Relaxed structures from a DFT study of an adlayer of CN on Al-terminated Al3Ti(110)

They can include metastable forms and reference structures, such as a clean host or a free molecule. Learned potentials proposed many of the starting structures, and made any amorphous part.

A slab (Al66C16N16Ti18), relaxed in rev-vdW-DF2 with the first 48 atoms held:
116
Lattice="10.842 0 0 -2.7105 12.9145 0 0 0 25" pbc="T T F"
Al 1.355 2.152 6
Al 4.066 2.152 6
Al 6.776 2.152 6
Al 9.487 2.152 6
Al -1.355 6.457 6
Al 1.355 6.457 6
Al 4.066 6.457 6
Al 6.776 6.457 6
Al -1.355 10.762 6
Al 1.355 10.762 6
Al 4.066 10.762 6
Al 6.776 10.762 6
Al 0 0 7.355
Ti 2.711 0 7.355
Al 5.421 0 7.355
Ti 8.132 0 7.355
Ti 0 4.305 7.355
Al 2.71 4.305 7.355
Ti 5.421 4.305 7.355
Al 8.132 4.305 7.355
Al 0 8.61 7.355
Ti 2.711 8.61 7.355
Al 5.421 8.61 7.355
Ti 8.131 8.61 7.355
Al 1.355 2.152 8.71
Al 4.066 2.152 8.71
Al 6.776 2.152 8.71
Al 9.487 2.152 8.71
Al -1.355 6.457 8.71
Al 1.355 6.457 8.71
Al 4.066 6.457 8.71
Al 6.776 6.457 8.71
Al -1.355 10.762 8.71
Al 1.355 10.762 8.71
Al 4.066 10.762 8.71
Al 6.776 10.762 8.71
Ti 0 0 10.066
Al 2.711 0 10.066
Ti 5.421 0 10.066
Al 8.132 0 10.066
Al 0 4.305 10.066
Ti 2.71 4.305 10.066
Al 5.421 4.305 10.066
Ti 8.132 4.305 10.066
Ti 0 8.61 10.066
Al 2.711 8.61 10.066
Ti 5.421 8.61 10.066
Al 8.131 8.61 10.066
Al -1.251 6.453 11.22
Al 1.412 2.186 11.288
Al 1.456 6.425 11.326
Al 4.134 6.406 11.345
Al 6.801 6.439 11.326
Al 4.122 2.176 11.357
Al 9.414 2.254 11.391
Al 6.786 2.204 11.49
Al 1.341 10.797 11.464
Al 6.779 10.822 11.47
Al 4.105 10.714 11.667
Al -1.339 10.765 11.746
Al 8.307 4.494 12.649
Al 0.389 8.535 12.729
Al 5.534 0.058 12.782
Ti 8.242 0.132 12.805
Al 2.826 3.959 12.812
Ti 0.047 4.442 12.831
Ti 5.402 4.449 12.794
Ti 2.959 8.371 12.815
Al 5.815 8.567 12.768
Ti 2.801 0.277 12.855
Ti 8.45 8.2 12.89
Al 0.001 1.256 13.32
C 3.804 5.798 13.322
C 9.517 6.137 13.257
Al 4.668 2.238 14.09
N 7.123 4.328 14.067
Al 1.775 6.033 14.083
N -0.245 6.052 14.108
C -1.605 9.733 14.064
C 3.794 9.771 14.121
C 6.849 12.438 14.149
C 6.515 3.109 14.192
N -0.782 8.624 14.205
N 4.546 8.592 14.158
C 1.256 12.333 14.189
N 1.573 3.944 14.257
Al 6.704 6.212 14.255
C 0.366 3.13 14.417
N 4.853 5.813 14.36
Al 7.34 10.003 14.633
Al -1.247 11.709 14.604
Al 1.835 9.845 14.709
Al 2.039 1.965 14.914
N 2.139 11.714 14.868
N 7.716 11.849 14.893
Al 4.111 11.665 14.974
Al 7.862 1.912 15.12
Al 3.938 7.176 15.248
Al -0.542 7.283 15.514
C 3.986 2.704 15.91
C 7.613 6.918 15.899
Al 10.017 3.034 16.027
N 6.303 9.846 16.244
C 5.363 10.557 16.208
C -0.258 10.728 16.185
N 0.588 9.901 16.269
C 6.753 0.257 16.369
N 8.598 7.346 16.388
C 1.016 1.571 16.652
N 6.886 1.345 16.814
N 3.368 3.095 16.833
N 0.078 5.97 16.825
C -0.202 4.83 16.858
N 3.961 7.53 17.031
N 0.05 1.728 17.309
C 3.808 7.797 18.173

A slab (Al66C16N16Ti18), relaxed in rev-vdW-DF2 with the first 48 atoms held:
116
Lattice="10.842 0 0 -2.7105 12.9145 0 0 0 25" pbc="T T F"
Al 1.355 2.152 6
Al 4.066 2.152 6
Al 6.776 2.152 6
Al 9.487 2.152 6
Al -1.355 6.457 6
Al 1.355 6.457 6
Al 4.066 6.457 6
Al 6.776 6.457 6
Al -1.355 10.762 6
Al 1.355 10.762 6
Al 4.066 10.762 6
Al 6.776 10.762 6
Al 0 0 7.355
Ti 2.711 0 7.355
Al 5.421 0 7.355
Ti 8.132 0 7.355
Ti 0 4.305 7.355
Al 2.71 4.305 7.355
Ti 5.421 4.305 7.355
Al 8.132 4.305 7.355
Al 0 8.61 7.355
Ti 2.711 8.61 7.355
Al 5.421 8.61 7.355
Ti 8.131 8.61 7.355
Al 1.355 2.152 8.71
Al 4.066 2.152 8.71
Al 6.776 2.152 8.71
Al 9.487 2.152 8.71
Al -1.355 6.457 8.71
Al 1.355 6.457 8.71
Al 4.066 6.457 8.71
Al 6.776 6.457 8.71
Al -1.355 10.762 8.71
Al 1.355 10.762 8.71
Al 4.066 10.762 8.71
Al 6.776 10.762 8.71
Ti 0 0 10.066
Al 2.711 0 10.066
Ti 5.421 0 10.066
Al 8.132 0 10.066
Al 0 4.305 10.066
Ti 2.71 4.305 10.066
Al 5.421 4.305 10.066
Ti 8.132 4.305 10.066
Ti 0 8.61 10.066
Al 2.711 8.61 10.066
Ti 5.421 8.61 10.066
Al 8.131 8.61 10.066
Al -1.226 6.433 11.224
Al 1.387 2.18 11.309
Al 1.461 6.428 11.276
Al 6.817 6.436 11.311
Al 4.042 2.193 11.354
Al 9.396 2.275 11.423
Al 4.12 6.404 11.38
Al 6.812 10.812 11.444
Al 1.341 10.768 11.466
Al 6.771 2.269 11.591
Al 4.127 10.732 11.6
Al -1.335 10.76 11.761
Al 5.511 0.044 12.676
Ti 8.239 0.021 12.723
Ti 8.509 8.278 12.734
Ti 3.035 8.464 12.693
Al 5.886 8.563 12.689
Ti 0.039 4.463 12.85
Ti 5.361 4.506 12.849
Al 8.211 4.655 12.83
Al 0.431 8.485 12.752
Ti 2.808 0.203 12.861
Al 2.735 4.074 12.958
Al -0.057 0.919 13.148
C 9.53 6.159 13.268
C 3.766 5.887 13.512
C 6.385 2.772 13.724
C -1.629 9.782 13.923
C 3.841 9.875 13.948
N -0.092 6.109 14.049
Al 1.766 6.426 14.029
Al 4.437 2.187 14.105
N 7 4.029 14.133
N -0.798 8.679 14.146
N 4.596 8.714 14.052
C 6.773 12.167 14.097
C 0.12 2.911 14.193
C 1.352 12.352 14.176
N 1.389 3.624 14.286
N 4.846 5.929 14.402
Al 1.858 9.929 14.613
Al -1.369 11.665 14.609
Al 1.856 1.807 14.734
Al 4.167 11.722 14.757
Al 7.534 1.541 14.91
N 7.566 11.611 14.936
N 2.242 11.785 14.892
Al 7.428 9.645 14.979
Al -1.283 7.135 15.144
Al 6.239 5.148 15.432
Al 4.931 7.565 15.464
N 7.835 7.798 15.634
Al 9.666 2.743 15.731
C 6.812 7.017 15.846
C 4.647 3.113 15.946
C 2.381 6.958 15.902
C -0.278 10.762 16.142
N 0.658 10.041 16.178
C 5.093 10.668 16.219
N 5.903 9.809 16.281
C 6.572 0.847 16.512
C 9.686 4.63 16.548
N -1.118 5.802 16.542
N 3.326 7.347 16.5
C 0.983 1.721 16.591
N 5.229 3.946 16.55
N -0.034 1.855 17.168
N 6.102 0.432 17.499

A slab (Al66C16N16Ti18), relaxed in rev-vdW-DF2 with the first 48 atoms held:
116
Lattice="10.842 0 0 -2.7105 12.9145 0 0 0 25" pbc="T T F"
Al 1.355 2.152 6
Al 4.066 2.152 6
Al 6.776 2.152 6
Al 9.487 2.152 6
Al -1.355 6.457 6
Al 1.355 6.457 6
Al 4.066 6.457 6
Al 6.776 6.457 6
Al -1.355 10.762 6
Al 1.355 10.762 6
Al 4.066 10.762 6
Al 6.776 10.762 6
Al 0 0 7.355
Ti 2.711 0 7.355
Al 5.421 0 7.355
Ti 8.132 0 7.355
Ti 0 4.305 7.355
Al 2.71 4.305 7.355
Ti 5.421 4.305 7.355
Al 8.132 4.305 7.355
Al 0 8.61 7.355
Ti 2.711 8.61 7.355
Al 5.421 8.61 7.355
Ti 8.131 8.61 7.355
Al 1.355 2.152 8.71
Al 4.066 2.152 8.71
Al 6.776 2.152 8.71
Al 9.487 2.152 8.71
Al -1.355 6.457 8.71
Al 1.355 6.457 8.71
Al 4.066 6.457 8.71
Al 6.776 6.457 8.71
Al -1.355 10.762 8.71
Al 1.355 10.762 8.71
Al 4.066 10.762 8.71
Al 6.776 10.762 8.71
Ti 0 0 10.066
Al 2.711 0 10.066
Ti 5.421 0 10.066
Al 8.132 0 10.066
Al 0 4.305 10.066
Ti 2.71 4.305 10.066
Al 5.421 4.305 10.066
Ti 8.132 4.305 10.066
Ti 0 8.61 10.066
Al 2.711 8.61 10.066
Ti 5.421 8.61 10.066
Al 8.131 8.61 10.066
Al 6.816 6.456 11.231
Al 4.151 6.465 11.274
Al 9.439 2.194 11.363
Al 4.034 2.272 11.424
Al -1.319 6.414 11.358
Al 1.364 6.433 11.366
Al 1.345 2.223 11.547
Al 6.777 2.215 11.482
Al 1.411 10.736 11.468
Al 4.122 10.734 11.541
Al 6.812 10.763 11.461
Al -1.241 10.664 11.56
Al 5.592 0.132 12.74
Al 8.039 4.383 12.662
Ti 8.295 8.447 12.71
Al -2.514 12.792 12.706
Ti 2.901 0.108 12.758
Ti 8.301 0.156 12.814
Ti 5.379 4.481 12.783
Al 0.386 8.441 12.827
Ti -0.172 4.307 12.875
Al 2.708 4.677 12.87
Al 5.695 8.762 12.891
Ti 3.066 8.284 12.952
C 4.047 6.166 13.299
C 0.934 2.645 13.706
Al 6.86 6.474 13.724
Al 4.465 2.33 14.099
N 1.443 3.945 14.074
N 5.081 6.022 14.228
N -0.908 8.343 14.183
C -1.587 9.563 14.173
C 1.339 12.274 14.182
C 6.877 12.53 14.162
Al 9.744 2.091 14.257
C 9.165 4.099 14.393
C 3.776 9.64 14.425
N 4.61 8.567 14.488
Al 7.375 10.036 14.643
Al -1.086 11.458 14.63
N 7.878 11.862 14.723
Al 1.939 1.293 14.813
Al 1.856 9.845 14.822
N -0.82 5.174 14.904
Al 9.141 6.811 14.863
Al 7.133 3.586 14.988
N 2.158 11.725 14.989
Al 4.092 11.763 14.974
Al 0.867 4.604 15.75
C 7.053 1.756 15.806
C 3.492 2.912 15.826
Al 4.86 7.077 15.76
N 6.898 0.599 15.919
C 2.036 6.25 16.201
C -0.126 10.55 16.219
C 10.246 2.466 16.256
N 3.001 6.897 16.332
N 6.366 10.236 16.281
C 5.383 10.886 16.279
N 2.684 3.591 16.356
N 7.934 7.433 16.359
N 0.72 9.749 16.417
C 6.23 4.628 16.463
C 6.777 7.587 16.505
C 1.65 0.662 16.651
N 5.46 5.425 16.85
N -0.061 3.336 16.852
N 1.567 0.172 17.707

A slab (Al66C18N18Ti18), relaxed in rev-vdW-DF2 with the first 48 atoms held:
120
Lattice="10.842 0 0 -2.7105 12.9145 0 0 0 25" pbc="T T F"
Al 1.355 2.152 6
Al 4.066 2.152 6
Al 6.776 2.152 6
Al 9.487 2.152 6
Al -1.355 6.457 6
Al 1.355 6.457 6
Al 4.066 6.457 6
Al 6.776 6.457 6
Al -1.355 10.762 6
Al 1.355 10.762 6
Al 4.066 10.762 6
Al 6.776 10.762 6
Al 0 0 7.355
Ti 2.711 0 7.355
Al 5.421 0 7.355
Ti 8.132 0 7.355
Ti 0 4.305 7.355
Al 2.71 4.305 7.355
Ti 5.421 4.305 7.355
Al 8.132 4.305 7.355
Al 0 8.61 7.355
Ti 2.711 8.61 7.355
Al 5.421 8.61 7.355
Ti 8.131 8.61 7.355
Al 1.355 2.152 8.71
Al 4.066 2.152 8.71
Al 6.776 2.152 8.71
Al 9.487 2.152 8.71
Al -1.355 6.457 8.71
Al 1.355 6.457 8.71
Al 4.066 6.457 8.71
Al 6.776 6.457 8.71
Al -1.355 10.762 8.71
Al 1.355 10.762 8.71
Al 4.066 10.762 8.71
Al 6.776 10.762 8.71
Ti 0 0 10.066
Al 2.711 0 10.066
Ti 5.421 0 10.066
Al 8.132 0 10.066
Al 0 4.305 10.066
Ti 2.71 4.305 10.066
Al 5.421 4.305 10.066
Ti 8.132 4.305 10.066
Ti 0 8.61 10.066
Al 2.711 8.61 10.066
Ti 5.421 8.61 10.066
Al 8.131 8.61 10.066
Al 6.691 2.144 11.298
Al 9.565 2.054 11.288
Al 4.054 6.459 11.311
Al 6.769 6.514 11.285
Al 1.36 2.132 11.37
Al -1.299 6.516 11.361
Al 6.736 10.729 11.44
Al 4.024 2.232 11.546
Al -1.365 10.762 11.542
Al 3.987 10.785 11.466
Al 1.373 6.391 11.566
Al 1.306 10.799 11.845
Ti 2.642 8.465 12.563
Ti 8.113 0.157 12.736
Ti -0.126 4.23 12.661
Al 8.059 12.853 12.703
Ti 5.736 4.459 12.812
Al -0.045 8.523 12.834
Al 5.41 0.136 12.868
Al 2.653 4.186 12.905
Ti 2.596 0.179 13.004
Ti 7.908 8.44 13.068
Al 5.197 9.064 13.194
Al 8.156 2.975 13.269
C 6.572 6.466 13.352
Al 8.382 5.635 13.564
C 1.396 7.33 13.817
Al 0.771 2.153 13.928
N 4.088 4.996 13.985
N 5.835 7.418 13.979
C 4.132 3.574 14.233
Al 6.755 10.995 14.204
N 8.023 1.358 14.339
C 9.916 3.406 14.377
C 6.717 0.722 14.472
N -0.913 4.872 14.494
N 2.649 7.756 14.467
Al 5.772 2.516 14.6
Al 4.189 6.679 14.645
N 8.307 9.912 14.596
N 2.261 1.271 14.759
Al 2.716 9.63 14.91
Al 0.299 6.184 15.061
C 5.287 10.017 15.168
C 8.121 8.626 15.276
C -0.406 12.81 15.285
C 9.179 7.9 15.721
Al -1.679 11.264 15.732
Al 9.2 2.111 15.811
Al 2.985 2.701 15.837
C 0.948 9.803 15.792
N 4.088 10.514 15.767
Al 3.649 12.267 15.8
C 0.832 12.589 15.825
C 7.277 12.368 15.868
N -0.139 10.127 16.056
C 6.815 3.14 16.243
N 1.627 5.505 16.222
N -0.793 7.212 16.172
C 2.349 4.59 16.283
Al 6.448 8.868 16.305
N 1.895 12.408 16.334
N 9.291 0.259 16.403
C 4.827 6.833 16.578
N 7.845 3.045 16.798
N -0.05 2.378 16.93
C 1.121 2.376 16.941
C 4.199 2.263 17.328
N 5.533 7.472 17.267
N 8.441 10.753 17.543
C 7.545 9.998 17.629
N 4.899 2.052 18.236
